Relaxed structures: Fm-3m KBr(100) on Fddd RuAl2(111)

4 cells of KBr(100) on 4 of RuAl2(111), with [011] along [1-10]; the film is strained by +4.4% and −0.1% in the plane and −0.3% along its normal. The learned potential PET-MAD placed the film on the substrate, for up to three pairs of terminations. DFT then relaxed up to 6 Å on each side of the interface, with the rest of the substrate held and the rest of the film rigid, and the same atoms of each slab alone.

The interface (96 Al, 24 Br, 24 K and 48 Ru atoms), relaxed in r2SCAN+rVV10:
192
Lattice="4.6229 0 0 0.1541 19.3217 0 0 0 53.76" pbc="T T F"
Al 2.683 2.941 6.786
Al 3.878 7.772 6.786
Al 0.449 12.602 6.786
Al 1.643 17.433 6.786
Al 3.994 0.2 7.406
Al 0.566 5.03 7.406
Al 1.76 9.86 7.406
Al 2.954 14.691 7.406
Ru 0.337 2.543 7.835
Ru 1.531 7.374 7.835
Ru 2.726 12.204 7.835
Ru 3.92 17.035 7.835
Ru 2.678 4.467 8.805
Ru 3.872 9.298 8.805
Ru 0.443 14.128 8.805
Ru 1.637 18.958 8.805
Al 2.66 1.862 9.055
Al 3.854 6.693 9.055
Al 0.426 11.523 9.055
Al 1.62 16.354 9.055
Al 0.331 3.951 9.91
Al 1.525 8.782 9.91
Al 2.72 13.612 9.91
Al 3.914 18.442 9.91
Al 0.369 1.378 10.279
Al 1.563 6.208 10.279
Al 2.757 11.038 10.279
Al 3.952 15.869 10.279
Al 2.672 3.358 11.181
Al 3.866 8.188 11.181
Al 0.437 13.019 11.181
Al 1.631 17.849 11.181
Ru 2.622 0.806 11.517
Ru 3.817 5.637 11.517
Ru 0.388 10.467 11.517
Ru 1.582 15.298 11.517
Ru 0.308 2.799 12.411
Ru 1.502 7.629 12.411
Ru 2.697 12.46 12.411
Ru 3.891 17.29 12.411
Al 0.254 0.249 12.701
Al 1.448 5.08 12.701
Al 2.642 9.91 12.701
Al 3.837 14.741 12.701
Al 2.565 2.241 13.62
Al 3.759 7.071 13.62
Al 0.331 11.902 13.62
Al 1.525 16.732 13.62
Al 3.791 4.5 13.957
Al 0.363 9.331 13.957
Al 1.557 14.161 13.957
Al 2.751 18.992 13.957
Al 0.285 1.661 14.876
Al 1.48 6.492 14.876
Al 2.674 11.322 14.876
Al 3.868 16.153 14.876
Ru 1.425 3.942 15.167
Ru 2.62 8.773 15.167
Ru 3.814 13.603 15.167
Ru 0.385 18.434 15.167
Ru 2.543 1.103 16.085
Ru 3.737 5.934 16.085
Ru 0.308 10.764 16.085
Ru 1.502 15.595 16.085
Al 3.682 3.385 16.376
Al 0.254 8.215 16.376
Al 1.448 13.045 16.376
Al 2.642 17.876 16.376
Al 0.177 0.545 17.295
Al 1.371 5.376 17.295
Al 2.565 10.206 17.295
Al 3.759 15.037 17.295
Al 1.403 2.805 17.632
Al 2.597 7.636 17.632
Al 3.791 12.466 17.632
Al 0.363 17.296 17.632
Al 3.714 4.796 18.551
Al 0.285 9.627 18.551
Al 1.48 14.457 18.551
Al 2.674 19.288 18.551
Ru 3.66 2.247 18.842
Ru 0.231 7.077 18.842
Ru 1.425 11.908 18.842
Ru 2.62 16.738 18.842
Ru 1.348 4.239 19.76
Ru 2.543 9.069 19.76
Ru 3.737 13.899 19.76
Ru 0.308 18.73 19.76
Al 1.294 1.689 20.051
Al 2.488 6.519 20.051
Al 3.682 11.35 20.051
Al 0.254 16.18 20.051
Al 3.605 3.68 20.97
Al 0.177 8.511 20.97
Al 1.371 13.341 20.97
Al 2.565 18.172 20.97
Al 3.637 1.11 21.307
Al 0.208 5.94 21.307
Al 1.403 10.771 21.307
Al 2.597 15.601 21.307
Al 1.326 3.101 22.226
Al 2.52 7.931 22.226
Al 3.714 12.762 22.226
Al 0.285 17.592 22.226
Ru 1.271 0.552 22.517
Ru 2.466 5.382 22.517
Ru 3.66 10.213 22.517
Ru 0.231 15.043 22.517
Ru 3.595 2.545 23.415
Ru 0.16 7.377 23.415
Ru 1.348 12.207 23.412
Ru 2.546 17.04 23.418
Al 3.534 -0.002 23.746
Al 0.11 4.833 23.742
Al 1.299 9.662 23.744
Al 2.484 14.492 23.739
Al 1.241 1.976 24.639
Al 2.411 6.812 24.641
Al 3.595 11.637 24.639
Al 0.166 16.473 24.641
Al 2.463 4.227 24.988
Al 3.65 9.052 24.993
Al 0.204 13.886 24.985
Al 1.421 18.707 25.004
Al 3.598 1.48 25.89
Al 0.135 6.314 25.892
Al 1.316 11.143 25.895
Al 2.506 15.974 25.888
Ru 0.117 3.72 26.122
Ru 1.295 8.552 26.132
Ru 2.467 13.382 26.115
Ru 3.694 18.211 26.153
Ru 1.292 0.828 27.076
Ru 2.437 5.656 27.082
Ru 3.619 10.489 27.074
Ru 0.155 15.323 27.074
Al 2.256 3.169 27.441
Al 4.596 12.829 27.445
Al 3.435 7.997 27.456
Al 1.206 17.644 27.473
Al 3.598 0.36 28.188
Al 0.079 5.141 28.171
Al 1.266 9.989 28.18
Al 2.377 14.783 28.161
K 2.313 6.583 30.62
K 3.576 11.517 30.631
K 4.287 16.182 30.618
K 1.703 2.002 30.734
Br 4.505 4.452 30.833
Br 1.179 9.421 30.81
Br 1.911 14.064 30.849
Br 4.076 19.231 30.817
Br 2.89 6.791 33.923
Br 3.138 16.448 33.901
K 0.725 18.872 33.948
Br 2.774 2.013 33.957
K 0.504 4.398 34.027
K 0.692 9.194 34.002
Br 3.12 11.593 33.958
K 0.84 13.992 33.978
K 2.925 1.955 37.211
Br 0.632 4.37 37.211
K 2.963 6.785 37.211
Br 0.671 9.201 37.211
K 3.002 11.616 37.211
Br 0.709 14.031 37.211
K 3.04 16.446 37.211
Br 0.748 18.861 37.211
Br 2.925 1.955 40.475
K 0.632 4.37 40.475
Br 2.963 6.785 40.475
K 0.671 9.201 40.475
Br 3.002 11.616 40.475
K 0.709 14.031 40.475
Br 3.04 16.446 40.475
K 0.748 18.861 40.475
K 2.936 1.963 43.748
Br 0.626 4.368 43.735
K 2.975 6.794 43.748
Br 0.665 9.198 43.735
K 3.013 11.624 43.748
Br 0.703 14.029 43.735
K 3.052 16.454 43.748
Br 0.742 18.859 43.735
Br 2.925 1.953 47.007
K 0.634 4.37 46.987
Br 2.963 6.783 47.007
K 0.672 9.2 46.987
Br 3.002 11.614 47.007
K 0.711 14.031 46.987
Br 3.04 16.444 47.007
K 0.749 18.861 46.987

The strained slab of Fm-3m KBr(100) alone (24 Br and 24 K atoms), relaxed in r2SCAN+rVV10:
48
Lattice="4.6229 0 0 0.1541 19.3217 0 0 0 30.24" pbc="T T F"
K 2.932 1.91 6.985
Br 0.631 4.342 6.957
K 2.966 6.748 6.987
Br 0.668 9.173 6.955
K 2.999 11.579 6.987
Br 0.703 14.003 6.957
K 3.038 16.408 6.988
Br 0.743 18.828 6.956
Br 2.917 1.926 10.235
K 0.629 4.343 10.215
Br 2.958 6.758 10.236
K 0.669 9.172 10.216
Br 2.997 11.588 10.234
K 0.708 14.003 10.217
Br 3.035 16.42 10.237
K 0.745 18.831 10.218
K 2.919 1.925 13.489
Br 0.627 4.34 13.489
K 2.958 6.755 13.489
Br 0.666 9.171 13.489
K 2.997 11.586 13.489
Br 0.704 14.001 13.489
K 3.035 16.416 13.489
Br 0.743 18.831 13.489
Br 2.919 1.925 16.753
K 0.627 4.34 16.753
Br 2.958 6.755 16.753
K 0.666 9.171 16.753
Br 2.997 11.586 16.753
K 0.704 14.001 16.753
Br 3.035 16.416 16.753
K 0.743 18.831 16.753
K 2.931 1.933 20.026
Br 0.621 4.338 20.013
K 2.97 6.764 20.026
Br 0.66 9.168 20.013
K 3.008 11.594 20.026
Br 0.698 13.999 20.013
K 3.047 16.424 20.026
Br 0.737 18.829 20.013
Br 2.919 1.923 23.285
K 0.629 4.34 23.265
Br 2.958 6.753 23.285
K 0.667 9.17 23.265
Br 2.996 11.584 23.285
K 0.706 14.001 23.265
Br 3.035 16.414 23.285
K 0.744 18.831 23.265
